Relaxed crystal structures

Sr18Co12O35 (P1), relaxed in r2SCAN+U:
{"group": "P1", "cell": {"a": 7.645, "b": 11.918, "c": 11.923, "alpha": 118.84, "beta": 99.23, "gamma": 99.17}, "sites": [["Sr", "1a", 0, 0, 0], ["Sr", "1a", 0.0014, 0.6366, 0.3585], ["Sr", "1a", 0.1593, 0.9724, 0.6923], ["Sr", "1a", 0.1639, 0.3377, 0.3346], ["Sr", "1a", 0.1668, 0.1669, 0.527], ["Sr", "1a", 0.3182, 0.4733, 0.8344], ["Sr", "1a", 0.3265, 0.2919, 0.0352], ["Sr", "1a", 0.329, 0.6714, 0.649], ["Sr", "1a", 0.4907, 0.8054, 0.1654], ["Sr", "1a", 0.4958, 0.6364, 0.3592], ["Sr", "1a", 0.5016, 0.0032, 0.0016], ["Sr", "1a", 0.6705, 0.3341, 0.3354], ["Sr", "1a", 0.6718, 0.9733, 0.6915], ["Sr", "1a", 0.6804, 0.167, 0.5276], ["Sr", "1a", 0.8294, 0.6691, 0.6472], ["Sr", "1a", 0.8355, 0.4732, 0.8338], ["Sr", "1a", 0.8368, 0.2912, 0.0336], ["Sr", "1a", 0.9942, 0.8047, 0.1644], ["Co", "1a", 0.1645, 0.5532, 0.1056], ["Co", "1a", 0.167, 0.7464, 0.9184], ["Co", "1a", 0.3306, 0.8856, 0.4406], ["Co", "1a", 0.3331, 0.0845, 0.25], ["Co", "1a", 0.4966, 0.2162, 0.7725], ["Co", "1a", 0.4976, 0.4163, 0.5769], ["Co", "1a", 0.6662, 0.5444, 0.1213], ["Co", "1a", 0.6665, 0.7643, 0.9052], ["Co", "1a", 0.8308, 0.8827, 0.439], ["Co", "1a", 0.8322, 0.0814, 0.2452], ["Co", "1a", 0.9981, 0.2146, 0.7736], ["Co", "1a", 0.9989, 0.4143, 0.578], ["O", "1a", 0.003, 0.5212, 0.4826], ["O", "1a", 0.0048, 0.1179, 0.8808], ["O", "1a", 0.0074, 0.3337, 0.6958], ["O", "1a", 0.0693, 0.0614, 0.2626], ["O", "1a", 0.0687, 0.903, 0.4205], ["O", "1a", 0.1517, 0.6307, 0.9785], ["O", "1a", 0.1593, 0.8221, 0.813], ["O", "1a", 0.1613, 0.4511, 0.1955], ["O", "1a", 0.2496, 0.2412, 0.8007], ["O", "1a", 0.2523, 0.7421, 0.2657], ["O", "1a", 0.2526, 0.9091, 0.0947], ["O", "1a", 0.2543, 0.4409, 0.6072], ["O", "1a", 0.328, 0.7912, 0.534], ["O", "1a", 0.3327, 0.1737, 0.1518], ["O", "1a", 0.411, 0.0583, 0.5931], ["O", "1a", 0.4114, 0.2243, 0.4235], ["O", "1a", 0.4195, 0.5303, 0.0697], ["O", "1a", 0.4231, 0.7113, 0.8913], ["O", "1a", 0.498, 0.518, 0.4837], ["O", "1a", 0.501, 0.1352, 0.8776], ["O", "1a", 0.514, 0.3383, 0.7161], ["O", "1a", 0.5933, 0.903, 0.4228], ["O", "1a", 0.594, 0.0629, 0.2639], ["O", "1a", 0.6575, 0.8439, 0.8014], ["O", "1a", 0.6605, 0.4406, 0.2008], ["O", "1a", 0.7434, 0.7245, 0.251], ["O", "1a", 0.7435, 0.8946, 0.0853], ["O", "1a", 0.7688, 0.4393, 0.6052], ["O", "1a", 0.7714, 0.2391, 0.7997], ["O", "1a", 0.8272, 0.1696, 0.1443], ["O", "1a", 0.8309, 0.7843, 0.5297], ["O", "1a", 0.877, 0.7119, 0.8908], ["O", "1a", 0.8796, 0.5303, 0.069], ["O", "1a", 0.9175, 0.059, 0.6025], ["O", "1a", 0.9179, 0.2441, 0.4217]]}

SrLa2Co2O6 (C2/m), relaxed in r2SCAN+U:
{"group": "C2/m", "cell": {"a": 19.781, "b": 3.955, "c": 3.974, "beta": 101.03}, "sites": [["Sr", "2a", 0, 0, 0], ["La", "4i", 0.1758, 0, 0.1443], ["Co", "4i", 0.4043, 0, 0.4134], ["O", "4i", 0.0891, 0, 0.5831], ["O", "4i", 0.2948, 0, 0.2603], ["O", "4i", 0.4105, 0, 0.9119]]}

CoV2O6 (C2/m), relaxed in r2SCAN+U:
{"group": "C2/m", "cell": {"a": 9.27, "b": 3.465, "c": 6.697, "beta": 110.87}, "sites": [["Co", "2a", 0, 0, 0], ["V", "4i", 0.8028, 0, 0.3393], ["O", "4i", 0.65, 0, 0.112], ["O", "4i", 0.9593, 0, 0.2717], ["O", "4i", 0.6936, 0, 0.5659]]}

BaCoO2 (P3121), relaxed in r2SCAN+U:
{"group": "P3_121", "cell": {"a": 5.886, "c": 6.731}, "sites": [["Ba", "3b", 0.346, 0, "5/6"], ["Co", "3a", 0.4152, 0, "1/3"], ["O", "6c", 0.4258, 0.2999, 0.2077]]}

Sr3Co2O6 (C2/m), relaxed in r2SCAN+U:
{"group": "C2/m", "cell": {"a": 20.34, "b": 4.006, "c": 3.732, "beta": 99.92}, "sites": [["Sr", "2a", 0, 0, 0], ["Sr", "4i", 0.1805, 0, 0.1768], ["Co", "4i", 0.3975, 0, 0.4116], ["O", "4i", 0.0884, 0, 0.587], ["O", "4i", 0.3037, 0, 0.2942], ["O", "4i", 0.4197, 0, 0.9202]]}

KCoO2 (P4/nmm), relaxed in r2SCAN+U:
{"group": "P4/nmm", "origin": 2, "cell": {"a": 3.796, "c": 7.925}, "sites": [["K", "2c", 0.25, 0.25, 0.6564], ["Co", "2c", 0.25, 0.25, 0.0913], ["O", "2a", 0.75, 0.25, 0], ["O", "2c", 0.25, 0.25, 0.3101]]}

LuCoO3 (P63cm), relaxed in r2SCAN+U:
{"group": "P6_3cm", "cell": {"a": 5.991, "c": 11.3}, "sites": [["Lu", "2a", 0, 0, 0.272], ["Lu", "4b", "1/3", "2/3", 0.2247], ["Co", "6c", 0.3344, 0, -0.0055], ["O", "6c", 0.3046, 0, 0.161], ["O", "6c", 0.6384, 0, 0.3337], ["O", "2a", 0, 0, 0.475], ["O", "4b", "1/3", "2/3", 0.0201]]}

BiCoO3 (P21/m), relaxed in r2SCAN+U:
{"group": "P2_1/m", "cell": {"a": 4.957, "b": 5.744, "c": 8.757, "beta": 96.24}, "sites": [["Bi", "2e", 0.0454, 0.25, 0.6632], ["Bi", "2e", 0.4871, 0.25, 0.3391], ["Co", "2a", 0, 0, 0], ["Co", "2e", 0.5027, 0.25, 0.9929], ["O", "2e", 0.1997, 0.25, 0.1114], ["O", "2e", 0.8274, 0.25, 0.8818], ["O", "4f", 0.2377, -0.0002, 0.433], ["O", "4f", 0.3118, 0.5038, 0.8884]]}

YCoO3 (P21/m), relaxed in r2SCAN+U:
{"group": "P2_1/m", "cell": {"a": 5.121, "b": 5.589, "c": 7.993, "beta": 96.76}, "sites": [["Y", "2e", 0.0451, 0.25, 0.6446], ["Y", "2e", 0.4937, 0.25, 0.3581], ["Co", "2a", 0, 0, 0], ["Co", "2e", 0.5024, 0.25, 0.9926], ["O", "2e", 0.1998, 0.25, 0.1159], ["O", "2e", 0.8119, 0.25, 0.8761], ["O", "4f", 0.2466, 0.0005, 0.4848], ["O", "4f", 0.3079, 0.5021, 0.8694]]}

LaCoO3 (P21/m), relaxed in r2SCAN:
{"group": "P2_1/m", "cell": {"a": 5.234, "b": 5.729, "c": 8.573, "beta": 96.59}, "sites": [["La", "2e", 0.0461, 0.25, 0.6558], ["La", "2e", 0.4889, 0.25, 0.3476], ["Co", "2a", 0, 0, 0], ["Co", "2e", 0.5004, 0.25, 0.9955], ["O", "2e", 0.1892, 0.25, 0.1054], ["O", "2e", 0.8071, 0.25, 0.8887], ["O", "4f", 0.2467, 0.0003, 0.487], ["O", "4f", 0.311, 0.5025, 0.8837]]}

LaCoO3 (P21/m), relaxed in r2SCAN+U:
{"group": "P2_1/m", "cell": {"a": 5.226, "b": 5.729, "c": 8.609, "beta": 96.61}, "sites": [["La", "2e", 0.0462, 0.25, 0.6553], ["La", "2e", 0.4887, 0.25, 0.3482], ["Co", "2a", 0, 0, 0], ["Co", "2e", 0.5008, 0.25, 0.995], ["O", "2e", 0.1909, 0.25, 0.1061], ["O", "2e", 0.8076, 0.25, 0.8876], ["O", "4f", 0.2467, 0.0003, 0.4871], ["O", "4f", 0.3105, 0.5026, 0.8828]]}

NaLaCo2O5 (P21/m), relaxed in r2SCAN:
{"group": "P2_1/m", "cell": {"a": 5.126, "b": 5.745, "c": 13.94, "beta": 100.79}, "sites": [["Na", "2b", 0.5, 0, 0], ["Na", "2e", 0.0003, 0.25, -0.0004], ["La", "2e", 0.0698, 0.25, 0.5981], ["La", "2e", 0.4724, 0.25, 0.4047], ["Co", "4f", 0.933, 0.0006, 0.1872], ["Co", "2e", 0.4322, 0.25, 0.186], ["Co", "2e", 0.4328, 0.75, 0.1884], ["O", "4f", 0.2437, 0.0002, 0.4894], ["O", "2e", 0.1336, 0.25, 0.2547], ["O", "2e", 0.1394, 0.75, 0.2565], ["O", "4f", 0.637, 0.0015, 0.2595], ["O", "2e", 0.7281, 0.25, 0.1158], ["O", "2e", 0.7277, 0.75, 0.117], ["O", "4f", 0.229, -0.0005, 0.1158]]}

LiLaCo2O5 (P21/m), relaxed in r2SCAN:
{"group": "P2_1/m", "cell": {"a": 5.074, "b": 5.685, "c": 13.473, "beta": 101.35}, "sites": [["Li", "2b", 0.5, 0, 0], ["Li", "2e", -0.0009, 0.25, -0.0005], ["La", "2e", 0.0747, 0.25, 0.6027], ["La", "2e", 0.4699, 0.25, 0.4], ["Co", "4f", 0.9207, 0.0005, 0.1736], ["Co", "2e", 0.4199, 0.25, 0.1724], ["Co", "2e", 0.4207, 0.75, 0.1746], ["O", "4f", 0.2428, 0.0001, 0.4879], ["O", "2e", 0.1238, 0.25, 0.2445], ["O", "2e", 0.1304, 0.75, 0.2462], ["O", "4f", 0.6277, 0.0015, 0.2492], ["O", "2e", 0.7124, 0.25, 0.0983], ["O", "2e", 0.7122, 0.75, 0.0993], ["O", "4f", 0.2133, -0.0005, 0.0983]]}

NaLaCo2O5 (P21/m), no spin, relaxed in r2SCAN+U:
{"group": "P2_1/m", "cell": {"a": 5.12, "b": 5.743, "c": 13.996, "beta": 100.76}, "sites": [["Na", "2b", 0.5, 0, 0], ["Na", "2e", 0.0004, 0.25, -0.0004], ["La", "2e", 0.0698, 0.25, 0.5977], ["La", "2e", 0.4725, 0.25, 0.405], ["Co", "4f", 0.9333, 0.0007, 0.1872], ["Co", "2e", 0.4327, 0.25, 0.1858], ["Co", "2e", 0.4328, 0.75, 0.1885], ["O", "4f", 0.2437, 0.0002, 0.4893], ["O", "2e", 0.1352, 0.25, 0.2552], ["O", "2e", 0.1393, 0.75, 0.2571], ["O", "4f", 0.6377, 0.0015, 0.2601], ["O", "2e", 0.7282, 0.25, 0.1154], ["O", "2e", 0.7274, 0.75, 0.1167], ["O", "4f", 0.2289, -0.0006, 0.1155]]}

NaLaCo2O5 (P21/m), relaxed in r2SCAN+U:
{"group": "P2_1/m", "cell": {"a": 5.12, "b": 5.743, "c": 13.997, "beta": 100.76}, "sites": [["Na", "2b", 0.5, 0, 0], ["Na", "2e", 0.0001, 0.25, -0.0004], ["La", "2e", 0.0696, 0.25, 0.5978], ["La", "2e", 0.4722, 0.25, 0.405], ["Co", "4f", 0.9332, 0.0007, 0.1871], ["Co", "2e", 0.4327, 0.25, 0.1858], ["Co", "2e", 0.4328, 0.75, 0.1885], ["O", "4f", 0.2438, 0.0002, 0.4896], ["O", "2e", 0.1352, 0.25, 0.2552], ["O", "2e", 0.1392, 0.75, 0.2571], ["O", "4f", 0.6376, 0.0015, 0.2601], ["O", "2e", 0.7282, 0.25, 0.1154], ["O", "2e", 0.7274, 0.75, 0.1167], ["O", "4f", 0.2289, -0.0006, 0.1155]]}

NaLaCo2O5 (Pnma), relaxed in r2SCAN+U:
{"group": "Pnma", "cell": {"a": 5.12, "b": 5.743, "c": 27.503}, "sites": [["Na", "4b", 0, 0, 0.5], ["Na", "4c", 0.0005, 0.25, -0.0002], ["La", "4c", 0.7258, 0.75, 0.2012], ["La", "4c", 0.2661, 0.25, 0.2024], ["Co", "8d", 0.8378, 0.0007, 0.0936], ["Co", "4c", 0.338, 0.25, 0.0929], ["Co", "4c", 0.3367, 0.75, 0.0942], ["O", "8d", 0.9958, -0.0009, 0.2448], ["O", "4c", 0.005, 0.25, 0.1276], ["O", "4c", 0.0081, 0.75, 0.1285], ["O", "8d", 0.5051, 0.0015, 0.13], ["O", "4c", 0.6693, 0.25, 0.0577], ["O", "4c", 0.6679, 0.75, 0.0583], ["O", "8d", 0.17, -0.0006, 0.0577]]}

NaLaCo2O5 (P212121), relaxed in r2SCAN+U:
{"group": "P2_12_12_1", "cell": {"a": 5.409, "b": 15.078, "c": 5.584}, "sites": [["La", "4a", 0.498, 0.1072, 0.2723], ["Na", "4a", 0.488, 0.3854, 0.2658], ["Co", "4a", 0.0004, -0.0011, 0.2588], ["Co", "4a", 0.9597, 0.2497, 0.1889], ["O", "4a", 0.2413, 0.9887, 0.4937], ["O", "4a", 0.2392, 0.5103, 0.4823], ["O", "4a", 0.0133, 0.14, 0.3074], ["O", "4a", 0.0157, 0.3601, 0.3015], ["O", "4a", 0.6096, 0.2483, 0.1236]]}
